Relaxed structures: NbV on amorphous HfO2

The learned potential PET-MAD made the oxide and the electrode by melting and quenching. DFT then relaxed the atoms toward forces of 0.1 eV/Å.

A periodic stack of oxide and electrode (Hf42Nb38O84V38), relaxed in r2SCAN:
202
Lattice="10.5 0 0 0 10.5 0 0 0 26.3889" pbc="T T T"
Hf 8.549 1.04 0.073
O 10.35 10.344 0.12
Hf 5.176 0.631 0.214
Hf 6.745 6.897 0.694
O 7.11 10.344 0.927
O 1.172 2.529 0.996
O 0.221 8.057 1.2
O 0.534 5.07 1.486
O 5.521 5.656 1.486
O 3.289 4.491 1.639
O 3.177 7.065 1.608
O 4.568 9.698 1.568
O 8.449 6.563 1.948
O 1.865 10.316 1.876
O 9.245 1.122 2.006
O 5.447 1.576 2.118
Hf 10.443 9.889 2.253
O 6.476 8.036 2.412
Hf 1.701 3.644 2.637
Hf 10.38 6.605 2.553
Hf 3.088 8.728 2.626
Hf 6.369 10.006 2.805
Hf 4.261 5.725 3.122
O 9.004 8.783 3.357
O 10.445 3.561 3.627
O 1.196 8.173 3.609
O 2.527 2.072 3.695
Hf 4.509 1.985 3.795
Hf 9.003 2.071 3.813
Hf 7.688 7.178 3.855
O 4.868 3.955 4
O 2.42 5.175 4.012
O 4.094 7.643 4.033
O 10.38 0.374 4.131
O 7.553 0.596 4.129
O 4.908 0.007 4.186
O 9.372 6.036 4.257
O 7.792 3.533 4.42
O 6.112 6.113 4.573
O 6.901 8.73 5.041
Hf 8.989 9.72 5.324
O 2.455 10.126 5.47
Hf 1.246 1.3 5.569
Hf 9.534 4.412 5.557
O 5.59 2.154 5.727
O 9.88 2.375 5.736
Hf 6.186 4.178 5.676
Hf 1.315 8.49 5.81
Hf 6.05 0.136 5.97
Hf 4.939 7.418 6.035
O 9.715 7.98 6.023
Hf 2.543 4.963 6.103
O 2.149 3.01 6.155
O 0.626 5.361 6.404
O 4.571 5.403 6.426
O 2.804 7.241 6.388
O 0.157 10.235 6.535
O 7.945 0.293 6.634
O 7.874 4.835 6.605
O 4.693 9.301 6.749
V 3.151 0.002 7.484
V 5.098 2.232 7.786
V 2.729 2.376 7.909
Nb 9.378 7.71 8.113
V 0.939 10.062 8.315
V 2.287 7.697 8.418
V 8.118 10.177 8.418
Nb 4.152 4.737 8.542
Nb 0.467 5.474 8.515
Nb 8.319 4.7 8.655
Nb 6.819 6.922 8.806
Nb 5.346 9.584 8.808
Nb 10.067 2.571 9.227
V 6.941 1.344 9.881
V 6.117 4.052 9.928
V 4.308 1.907 9.987
V 3.136 9.045 10.08
V 2.029 0.764 10.195
V 4.739 6.869 10.166
Nb 1.919 3.356 10.384
Nb 0.266 8.149 10.412
V 7.537 9.009 10.37
Nb 9.697 0.333 10.483
Nb 2.192 6.245 10.726
V 10.339 4.737 11.072
Nb 8.371 6.307 11.063
V 8.338 3.1 11.257
V 3.992 4.46 11.381
Nb 4.83 10.469 11.639
Nb 6.104 8.043 12.193
Nb 5.911 2.736 12.322
V 6.137 5.42 12.332
Nb 7.621 0.52 12.435
Nb 1.698 9.534 12.443
Nb 0.115 1.96 12.517
Nb 9.251 8.864 12.698
Nb 3.054 1.962 12.782
Nb 3.401 7.015 12.946
V 1.649 4.565 12.99
V 0.291 6.698 12.991
V 9.142 4.372 13.392
V 8.033 6.569 13.764
V 4.057 9.539 13.836
V 4.202 4.376 13.966
V 5.48 6.642 14.532
Nb 5.347 1.379 14.623
Nb 8.34 2.069 14.575
V 6.686 4.183 14.649
Nb 6.795 9.379 14.62
V 1.233 8.361 14.676
Nb 9.892 10.411 14.885
Nb 0.817 2.935 14.979
Nb 2.284 0.546 15.2
V 10.392 5.621 15.226
V 2.498 5.711 15.194
Nb 8.933 7.908 15.731
Nb 3.678 8.236 15.911
Nb 3.61 3.111 16.214
V 7.621 5.655 16.309
V 7.375 0.405 16.601
V 8.985 3.638 16.602
V 4.705 0.24 16.72
V 1.042 7.247 16.764
Nb 5.125 5.611 16.883
V 6.188 8.301 16.924
V 1.11 4.127 17.046
Nb 10.165 1.362 17.126
Nb 6.459 2.891 17.11
Nb 1.478 9.773 17.381
V 2.264 1.802 17.899
Nb 2.742 5.757 18.055
Nb 9.873 5.926 18.109
Nb 8.759 9.419 18.051
V 7.389 7.122 18.44
Nb 4.078 8.063 18.505
V 7.749 4.636 18.726
O 6.55 3.032 19.242
Hf 4.332 3.484 19.435
Hf 6.492 0.924 19.734
O 2.536 2.275 19.796
O 8.286 10.36 19.844
O 0.116 5.672 20.041
Hf 0.996 3.794 20.102
O 2.877 4.916 20.097
O 7.296 7.517 20.282
O 4.522 7.539 20.414
Hf 10.161 0.347 20.473
O 4.841 1.939 20.614
O 8.191 4.77 20.791
O 5.239 10.06 20.763
O 1.638 10.259 20.752
O 10.227 2.324 20.856
O 5.316 4.606 21.026
Hf 9.081 6.676 20.962
Hf 3.436 0.66 21.29
O 9.995 8.694 21.315
O 7.209 1.679 21.552
Hf 3.962 5.987 21.597
Hf 6.082 8.368 21.592
Hf 6.901 3.668 21.817
Hf 1.474 8.634 22.017
O 2.167 6.791 22.14
O 1.097 3.861 22.253
O 9.902 0.482 22.539
O 7.143 9.767 22.6
O 10.245 6.321 22.698
O 7.99 7.417 22.736
O 3.23 9.443 22.7
O 3.139 1.752 22.879
O 4.959 7.373 22.968
Hf 10.227 2.466 23.059
O 3.428 4.775 23.159
Hf 9.029 9.198 23.321
O 7.309 4.905 23.43
O 5.662 2.779 23.526
Hf 6.843 0.989 23.563
O 8.224 2.571 23.604
Hf 1.422 5.414 23.574
O 0.62 8.906 23.753
Hf 3.74 3.088 24.232
O 10.044 4.252 24.188
Hf 8.851 6.158 24.178
Hf 4.018 8.545 24.479
O 8.355 0.128 24.654
O 0.7 1.977 24.833
O 5.283 10.147 24.776
O 2.606 6.988 25.01
O 9.134 8.03 25.036
Hf 7.007 3.786 25.101
O 2.236 4.304 25.335
O 0.252 6.117 25.376
O 5.029 4.315 25.523
Hf 0.74 8.101 25.633
O 2.445 9.499 25.634
O 6.64 1.806 25.716
O 3.568 1.674 25.891
O 7.696 5.582 25.863
O 5.133 7.34 25.857
Hf 0.245 3.937 26.116
Hf 1.681 0.839 26.254
O 8.842 3.069 26.309
Hf 3.753 5.682 26.379

A periodic stack of oxide and electrode (Hf42Nb38O84V38), relaxed in r2SCAN:
202
Lattice="10.5 0 0 0 10.5 0 0 0 25.531" pbc="T T T"
O 4.393 0.857 0.011
O 6.797 9.354 0.184
O 9.729 8.205 0.46
O 3.992 8.859 0.541
O 6.943 2.265 0.59
O 1.129 5.613 0.562
Hf 2.618 7.282 0.677
O 7.095 6.834 1.333
O 4.416 3.004 1.375
O 4.223 6.389 1.548
O 2.305 0.649 1.631
O 9.549 3.123 1.737
Hf 5.604 8.123 1.743
O 8.569 0.592 1.795
Hf 0.189 1.2 1.979
Hf 4.282 1.018 2.188
O 1.741 8.118 2.203
O 6.54 4.537 2.334
Hf 0.416 4.554 2.299
O 9.454 6.027 2.437
Hf 10.056 8.027 2.394
O 5.813 10.024 2.354
Hf 7.699 2.843 2.705
Hf 4.477 4.586 2.653
O 1.23 2.735 2.808
O 8.181 8.435 2.971
O 0.152 9.961 3.036
O 2.482 5.087 3.193
Hf 7.537 6.125 3.337
O 6.193 1.638 3.469
Hf 7.585 10.298 3.578
O 5.8 7.387 3.675
O 3.718 10.179 3.792
O 3.682 2.307 3.915
O 8.817 1.442 4.075
O 8.146 4.203 4.144
Hf 1.867 9.372 4.165
O 0.378 4.673 4.312
O 0.467 7.551 4.265
O 5.074 4.626 4.529
O 1.408 0.908 4.751
Hf 1.856 2.892 4.795
Hf 1.857 6.08 4.929
O 3.046 7.745 4.927
Hf 4.78 1.014 5.151
O 8.354 6.564 5.197
O 8.765 9.602 5.201
O 6.242 9.93 5.164
Hf 10.051 0.678 5.631
Hf 4.94 8.287 5.584
Hf 9.301 4.661 5.798
O 10.357 2.801 5.861
O 2.561 4.494 6.014
O 0.81 9.334 6.024
Hf 9.713 7.903 6.059
O 5.872 2.202 6.438
Hf 5.53 4.306 6.407
O 0.295 6.057 6.379
O 5.316 6.462 6.508
O 3.954 10.063 6.464
V 7.505 9.546 6.764
O 7.442 4.772 6.852
V 7.175 6.902 7.247
Nb 4.072 1.383 7.879
V 6.887 1.24 7.994
Nb 10.053 2.611 7.976
Nb 2.794 4.053 8.095
V 3.608 9.202 8.212
Nb 0.93 9.281 8.188
V 10.493 5.912 8.315
V 4.611 6.802 8.313
V 9.143 0.052 8.441
V 1.65 1.546 8.482
V 8.23 4.781 8.697
V 6.186 8.894 8.708
Nb 8.871 7.869 8.986
Nb 5.44 3.607 9.356
Nb 1.81 7.031 9.915
Nb 8.014 2.155 10.007
Nb 0.722 3.92 9.964
Nb 5.232 0.546 10.132
Nb 6.703 6.652 10.276
V 2.37 10.15 10.257
Nb 0.024 0.867 10.431
V 7.715 9.856 10.569
Nb 3.243 2.488 10.742
Nb 3.916 5.44 10.708
Nb 4.435 8.323 10.718
V 9.403 5.865 10.821
V 10.332 8.668 10.844
Nb 6.577 4.21 11.561
Nb 9.362 3.223 12.125
V 3.736 0.212 12.304
V 1.105 1.799 12.342
Nb 6.455 1.529 12.354
Nb 1.66 4.485 12.379
V 8.504 8.053 12.378
V 8.967 0.198 12.527
Nb 2.959 7.151 12.85
Nb 6.091 9.168 12.785
V 5.605 6.483 12.887
Nb 1.105 9.553 12.991
V 3.945 4.254 13.229
V 8.241 5.332 13.245
Nb 0.064 6.655 13.167
Nb 2.518 1.672 14.2
V 7.961 2.52 14.259
Nb 5.978 4.029 14.423
V 3.558 9.321 14.448
V 5.186 0.917 14.489
V 10.161 1.024 14.604
V 7.566 7.097 14.623
Nb 10.486 3.632 14.773
V 1.942 5.207 14.939
Nb 7.743 10.283 14.875
V 9.867 8.704 14.99
V 1.723 7.662 15.309
Nb 4.427 6.282 15.364
V 5.599 8.61 15.621
V 10.191 6.119 15.925
V 1.436 9.97 15.871
Nb 3.582 3.339 16.023
V 6.254 2.002 16.255
Nb 7.82 5.012 16.265
V 3.918 0.47 16.421
V 8.169 7.921 16.746
Nb 1.259 1.791 16.811
Nb 8.736 2.413 16.91
V 2.473 6.069 17.262
Nb 3.46 8.554 17.329
Nb 6.452 10.09 17.359
Nb 5.498 4.233 17.511
Nb 9.813 10.238 17.491
V 0.071 7.648 17.619
Nb 0.782 4.32 17.721
Nb 5.929 6.923 17.949
O 1.605 2.482 18.887
O 8.417 2.898 18.907
V 8.123 8.402 18.956
Hf 3.463 1.67 19.088
O 5.322 2.726 19.208
Hf 8.319 5.106 19.183
O 4.59 8.162 19.176
Hf 7.007 1.456 19.317
O 0.27 0.21 19.413
O 4.942 5.353 19.382
O 1.978 5.496 19.368
O 9.85 7.176 19.534
O 6.77 9.696 19.501
Hf 10.217 2.136 19.738
O 10.209 4.342 19.692
O 7.154 6.847 19.883
Hf 3.52 6.665 20.067
O 3.335 0.07 20.229
Hf 0.114 9.062 20.398
Hf 4.962 9.58 20.632
O 8.596 1.18 20.726
O 7.223 4.061 20.717
Hf 0.476 5.845 20.806
Hf 5.169 3.887 20.894
O 1.62 7.613 20.932
O 3.465 2.764 21.029
O 5.952 0.944 21.129
O 8.798 9.019 21.344
O 8.999 5.714 21.648
O 0.616 2.199 21.67
O 3.998 7.997 21.66
O 3.984 5.326 21.767
Hf 7.682 7.354 21.815
Hf 7.564 0.352 22.195
O 1.292 4.858 22.365
O 6.329 9.083 22.368
O 0.706 9.652 22.517
Hf 2.329 3.108 22.615
Hf 7.811 4.126 22.651
O 6.591 5.91 22.799
O 5.898 3.396 22.851
Hf 2.305 8.23 22.856
O 8.562 2.301 23.118
O 0.405 7.067 23.246
Hf 10.473 1.487 23.465
O 3.531 9.722 23.525
O 2.115 1.404 23.696
Hf 4.62 5.593 23.674
O 8.297 7.679 23.77
O 6.357 0.788 23.941
O 8.931 10.437 23.853
O 3.637 3.775 24.097
O 2.949 6.667 24.14
Hf 10.028 8.673 24.134
O 0.517 3.289 24.178
Hf 0.345 5.244 24.241
O 8.834 5.05 24.346
Hf 5.333 9.408 24.288
O 5.546 7.351 24.566
Hf 5.325 2.712 24.95
O 1.581 8.759 24.892
O 5.968 4.741 25.047
Hf 7.3 6.342 24.99
Hf 2.444 0.115 25.195
Hf 7.788 0.527 25.511
O 0.29 0.745 25.494

A periodic stack of oxide and electrode (Hf42Nb38O84V38), relaxed in r2SCAN:
202
Lattice="10.5 0 0 0 10.5 0 0 0 25.4438" pbc="T T T"
O 1.161 0.94 0.241
Hf 1.146 4.865 0.408
O 6.373 1.081 0.509
O 8.653 8.258 0.869
O 7.813 3.131 1.044
O 9.927 5.938 1.006
Hf 7.32 9.88 1.012
O 7.248 5.956 1.07
O 4.861 3.372 1.299
O 3.019 9.231 1.302
O 10.417 3.385 1.396
O 1.822 6.767 1.402
O 4.57 6.832 1.377
Hf 0.118 8.001 1.361
O 3.84 1.085 1.743
Hf 10.396 1.311 1.847
O 2.536 4.413 2.051
Hf 8.794 4.588 2.061
O 5.837 8.95 2.084
O 0.105 9.786 2.247
Hf 6.335 2.229 2.259
O 8.352 0.371 2.395
Hf 6.359 7.014 2.576
O 1.565 1.698 2.877
Hf 3.319 2.772 2.851
Hf 3.277 6.261 2.858
Hf 4.083 9.843 2.902
O 5.802 0.611 3.433
O 7.482 5.504 3.519
O 7.744 3.008 3.582
O 10.287 7.687 3.589
O 7.798 8.103 3.746
O 3.022 8.19 3.657
O 5.086 3.212 3.791
O 9.927 4.817 3.801
O 9.973 1.245 4.02
O 5.069 6.221 3.963
Hf 9.229 9.653 3.969
O 3.379 0.488 4.444
O 2.124 5.843 4.407
O 2.434 3.161 4.826
Hf 8.809 6.532 4.797
Hf 1.407 1.203 4.934
Hf 6.326 4.389 4.963
O 0.666 9.719 5.038
Hf 1.532 7.779 5.092
Hf 0.842 4.522 5.197
Hf 8.683 2.288 5.299
O 7.926 0.265 5.368
Hf 5.567 0.65 5.436
O 0.123 6.348 5.794
O 6.619 2.469 5.856
O 8.302 4.393 5.894
O 5.326 9.168 5.877
O 0.143 2.674 5.991
O 7.041 6.517 5.982
O 4.757 4.788 6.287
Hf 5.043 7.039 6.391
O 3.075 7.468 6.383
O 4.181 1.625 6.61
Hf 3.148 3.377 6.961
O 1.633 4.789 7.137
Nb 0.281 9.613 7.158
Nb 8.264 10.387 7.487
V 7.856 5.307 7.649
V 7.856 7.675 7.583
Nb 2.783 0.408 7.81
Nb 10.381 6.883 7.754
Nb 0.367 1.665 8.044
Nb 6.96 2.435 7.951
Nb 5.812 9.514 7.95
Nb 2.661 8.247 8.291
V 4.901 1.617 8.445
Nb 5.24 4.492 8.485
Nb 2.724 5.704 8.982
Nb 0.598 4.312 9.122
Nb 5.521 7.008 9.322
Nb 8.955 2.955 9.508
V 10.002 8.696 9.509
Nb 2.942 2.682 9.909
V 8.592 6.431 9.934
V 7.476 8.87 9.988
V 1.728 10.284 9.973
V 6.926 0.807 10.082
V 7.123 4.659 10.386
V 9.376 0.146 10.484
Nb 4.72 9.934 10.537
V 0.787 6.808 10.555
V 5.535 2.628 10.835
Nb 0.64 2.012 11.345
Nb 4.488 5.074 11.315
Nb 3.193 7.793 11.338
V 9.693 4.732 11.485
V 1.776 4.763 11.663
V 8.262 2.16 11.866
V 9.1 8.194 11.927
Nb 6.31 7.316 12.062
Nb 0.845 9.295 12.152
V 7.163 10.12 12.2
Nb 3.03 0.404 12.432
Nb 3.498 3 12.942
V 5.448 1.194 13.033
Nb 6.676 3.928 12.956
Nb 8.603 6.132 13.443
Nb 9.509 0.288 13.518
Nb 0.898 6.417 13.492
V 3.595 6.52 13.489
Nb 9.979 3.488 13.566
Nb 4.773 8.874 14.02
V 1.25 1.187 14.157
V 7.544 1.614 14.411
V 4.692 4.703 14.48
Nb 7.606 8.789 14.503
Nb 2.176 8.947 14.625
V 6.144 6.471 14.726
V 10.173 8.327 14.838
V 2.067 3.857 14.902
V 3.091 1.129 15.349
V 5.322 2.668 15.254
V 7.756 4.295 15.342
V 0.085 5.111 15.726
V 5.673 0.264 15.764
Nb 9.823 2.252 15.852
Nb 3.448 6.578 15.959
V 8.524 6.587 16.114
V 8.201 0.084 16.368
V 0.789 7.245 16.925
Nb 0.685 10.246 16.86
V 6.081 5.318 16.975
Nb 6.17 8.152 17.024
V 1.452 2.802 17.065
Nb 3.726 4.007 17.167
Nb 3.549 9.062 17.164
Nb 6.89 2.545 17.324
V 9.221 4.455 17.379
V 9.218 8.576 17.366
Nb 4.051 1.206 17.75
V 6.375 0.05 18.248
O 0.979 6.735 18.742
O 6.483 6.729 18.772
O 0.824 10.481 18.857
O 1.24 2.922 19.044
O 3.387 4.504 19.157
O 9.612 4.746 19.247
O 3.038 8.282 19.153
O 9.274 8.547 19.34
O 7.025 2.966 19.409
Hf 4.355 6.474 19.421
Hf 1.238 4.944 19.598
Hf 4.921 3.166 19.73
Hf 7.63 5.013 19.655
Hf 0.87 8.549 19.652
O 7.052 0.04 19.979
O 3.504 1.44 20.085
Hf 7.383 8.326 20.05
Hf 4.068 9.746 20.103
Hf 1.063 1.395 20.281
O 5.6 5.069 20.595
O 9.669 1.565 20.779
O 2.784 6.115 20.805
O 5.159 8.018 20.809
Hf 7.734 1.81 20.999
O 8.179 6.543 20.985
O 1.999 9.834 21.022
O 0.663 4.946 21.543
O 5.511 2.448 21.587
O 7.837 3.861 21.557
O 0.422 7.754 21.601
O 7.267 8.951 22.032
O 4.631 10.256 22.047
O 1.819 2.207 22.065
Hf 3.808 1.549 22.333
Hf 9.703 6.144 22.422
Hf 6.302 4.739 22.575
Hf 2.424 5.588 22.706
O 4.055 4.325 22.838
O 7.583 1.07 22.887
Hf 5.428 8.549 22.933
Hf 1.373 8.991 22.949
O 10.4 10.421 23.026
O 2.996 7.543 23.169
Hf 8.534 9.782 23.425
O 2.4 0.214 23.503
O 5.949 6.622 23.519
O 8.203 5.399 23.612
O 9.237 7.802 23.646
Hf 0.779 1.802 23.841
O 0.7 5.714 23.942
O 9.581 2.701 24.113
O 6.185 3.576 24.206
O 4.155 1.781 24.326
O 6.903 8.884 24.538
O 4.328 9.159 24.615
Hf 7.721 2.205 24.663
O 1.994 3.295 24.731
Hf 7.713 6.925 24.804
Hf 4.17 3.723 24.893
O 3.107 5.545 24.926
O 1.258 8.501 24.995
O 8.708 0.361 25.168
Hf 3.147 0.245 25.416
Hf 3.198 7.589 25.376

A periodic stack of oxide and electrode (Hf42Nb38O84V38), relaxed in r2SCAN:
202
Lattice="10.5 0 0 0 10.5 0 0 0 25.5278" pbc="T T T"
Hf 3.48 2.167 0.023
Hf 5.89 4.92 0.012
O 5.063 0.805 0.056
O 9.697 0.863 0.11
O 9.261 8.92 0.169
O 1.497 1.949 0.401
Hf 3.322 7.635 0.423
Hf 7.668 7.727 0.723
O 4.534 6.23 1.054
O 9.405 6.415 1.071
O 7.417 0.306 1.191
O 9.006 3.419 1.212
O 1.705 6.767 1.392
O 3.359 9.435 1.364
O 5.684 3.413 1.573
O 5.867 8.396 1.637
O 6.992 5.865 1.707
O 0.836 10.095 1.791
Hf 5.283 10.34 1.819
O 3.625 1.49 2.071
Hf 7.432 2.311 2.089
Hf 9.349 10.108 2.136
O 2.892 4.203 2.298
Hf 8.794 5.07 2.49
O 8.29 8.453 2.57
Hf 5.447 6.568 2.925
Hf 2.384 0.055 3.053
O 8.918 1.293 3.131
Hf 4.352 3.209 3.133
O 5.962 1.387 3.154
Hf 1.96 5.733 3.162
O 7.681 3.667 3.542
O 3.541 7.024 3.495
O 0.036 4.906 3.558
O 4.375 10.059 3.783
O 1.715 1.618 4.028
O 5.401 4.847 3.988
O 8.278 6.24 4.079
O 9.777 9.604 4.226
O 5.979 7.817 4.391
Hf 7.962 8.294 4.529
O 2.127 9.222 4.533
O 2.547 4.519 4.867
O 1.086 6.807 4.88
O 7.31 10.159 4.899
O 4.687 2.635 5.131
Hf 5.577 0.706 5.15
Hf 8.989 0.915 5.201
Hf 3.966 8.332 5.155
Hf 1.269 2.99 5.37
Hf 9.799 5.779 5.403
O 9.798 2.738 5.539
Hf 6.501 3.98 5.548
O 7.197 2.059 5.706
Hf 0.654 8.749 5.848
O 9.254 7.66 5.959
O 4.358 6.569 6.152
O 5.041 9.592 6.323
O 0.089 0.209 6.375
O 8.219 4.755 6.408
Hf 2.443 5.906 6.492
O 0.549 4.774 6.684
Nb 3.895 2.696 7.2
O 0.766 7.353 7.404
Nb 1.644 1.069 7.636
V 6.691 1.449 7.692
Nb 9.02 2.989 7.697
V 3.916 10.072 7.749
Nb 5.18 6.191 8.05
Nb 7.762 5.861 8.214
Nb 9.437 0.193 8.28
V 1.127 3.638 8.266
V 2.298 8.084 8.331
V 0.508 5.855 8.716
Nb 6.927 9.504 8.735
V 5.494 3.522 8.751
V 3.117 5.036 8.96
Nb 9.831 8.092 9.098
V 4.858 0.879 9.429
V 7.54 1.694 9.722
Nb 4.467 8.461 9.844
Nb 1.499 10.058 9.829
V 9.221 4.495 9.93
V 10.325 2.064 9.992
Nb 2.844 2.443 10.004
Nb 7.194 7.416 10.594
Nb 6.801 4.521 10.716
V 1.226 4.561 10.711
Nb 2.126 7.184 10.822
V 9.029 10.034 10.869
Nb 4.266 5.185 11.247
V 9.771 6.769 11.176
Nb 5.236 2.206 11.648
Nb 6.41 10.237 11.612
Nb 3.18 10.405 11.837
V 0.449 1.157 11.898
Nb 8.255 2.283 12.063
Nb 4.616 8.027 12.428
Nb 0.518 8.905 12.479
V 0.169 3.616 12.569
Nb 2.778 3.1 12.744
Nb 8.628 5.196 12.926
Nb 1.25 6.029 13.086
V 7.604 8.422 13.078
V 6.315 6.194 13.167
V 5.765 3.701 13.434
Nb 9.1 10.469 13.694
V 4.321 0.228 13.794
Nb 3.699 5.673 14.084
Nb 1.452 1.112 14.173
Nb 6.725 1.224 14.267
V 9.566 7.598 14.269
V 9.734 2.553 14.445
Nb 2.72 8.695 14.633
V 7.699 3.739 14.957
V 1.637 4.116 15.102
Nb 3.855 2.433 15.177
Nb 5.452 7.992 15.17
V 9.843 5.049 15.414
V 7.718 6.658 15.399
V 1.101 6.881 15.457
V 0.199 9.577 15.745
V 8.042 9.339 15.754
Nb 5.617 4.981 15.859
Nb 5.348 0.026 16.267
V 2.398 0.201 16.407
Nb 8.623 1.399 16.472
V 3.461 6.554 16.542
V 1.068 2.505 16.81
Nb 6.104 2.474 17.264
Nb 9.257 7.393 17.323
V 8.204 4.915 17.374
V 1.407 8.42 17.399
Nb 3.385 3.917 17.497
Nb 0.992 5.494 17.561
V 3.981 8.623 17.555
V 6.314 6.661 17.71
V 3.542 1.335 17.792
V 6.714 8.865 17.775
O 9.899 1.816 18.034
Hf 0.596 0.435 18.987
O 8.279 4.233 19.149
O 0.964 8.991 19.139
O 6.3 2.379 19.345
Hf 8.355 2.269 19.449
O 3.789 8.417 19.537
O 3.768 0.854 19.647
O 3.653 4.325 19.552
O 1.761 5.993 19.628
O 5.964 6.229 19.615
Hf 3.918 6.367 19.596
O 6.562 9.583 19.629
O 8.891 7.845 19.793
O 9.207 0.214 20.093
Hf 0.371 7.356 20.155
Hf 4.534 2.661 20.32
Hf 1.338 4.03 20.321
Hf 7.937 5.926 20.257
Hf 4.721 9.851 20.513
O 10.224 2.833 20.583
O 9.976 5.607 20.83
O 1.103 0.627 20.951
Hf 7.921 9.2 21.037
O 2.609 2.723 21.13
O 7.883 1.884 21.445
O 3.629 6.5 21.728
O 7.471 7.305 21.807
Hf 9.848 1.221 21.921
O 0.963 8.066 21.85
O 4.664 1.109 22.028
O 5.114 3.688 22.048
O 7.93 4.641 22.026
O 5.991 9.266 22.138
O 3.336 9.589 22.129
O 1.421 4.738 22.253
Hf 2.5 1.088 22.37
O 8.823 10.06 22.713
Hf 6.899 3.053 22.796
Hf 9.902 4.894 22.773
Hf 2.596 7.816 22.839
Hf 3.407 4.628 23.199
Hf 6.151 7.357 23.329
O 0.689 0.722 23.446
O 9.531 2.809 23.41
O 2.714 2.715 23.635
O 9.813 6.656 23.58
O 6.763 1.086 23.736
O 5.15 5.696 23.7
Hf 5.047 10.344 23.702
O 4.347 8.32 24.184
O 2.508 6.277 24.294
O 3.034 0.361 24.381
O 6.771 8.988 24.63
Hf 8.145 10.448 24.605
O 7.075 3.606 24.673
O 0.337 4.682 24.848
O 7.188 6.466 24.774
O 1.554 8.485 24.765
O 4.125 3.972 25.062
Hf 0.359 6.684 25.239
Hf 1.157 10.424 25.25
Hf 10.293 2.849 25.306
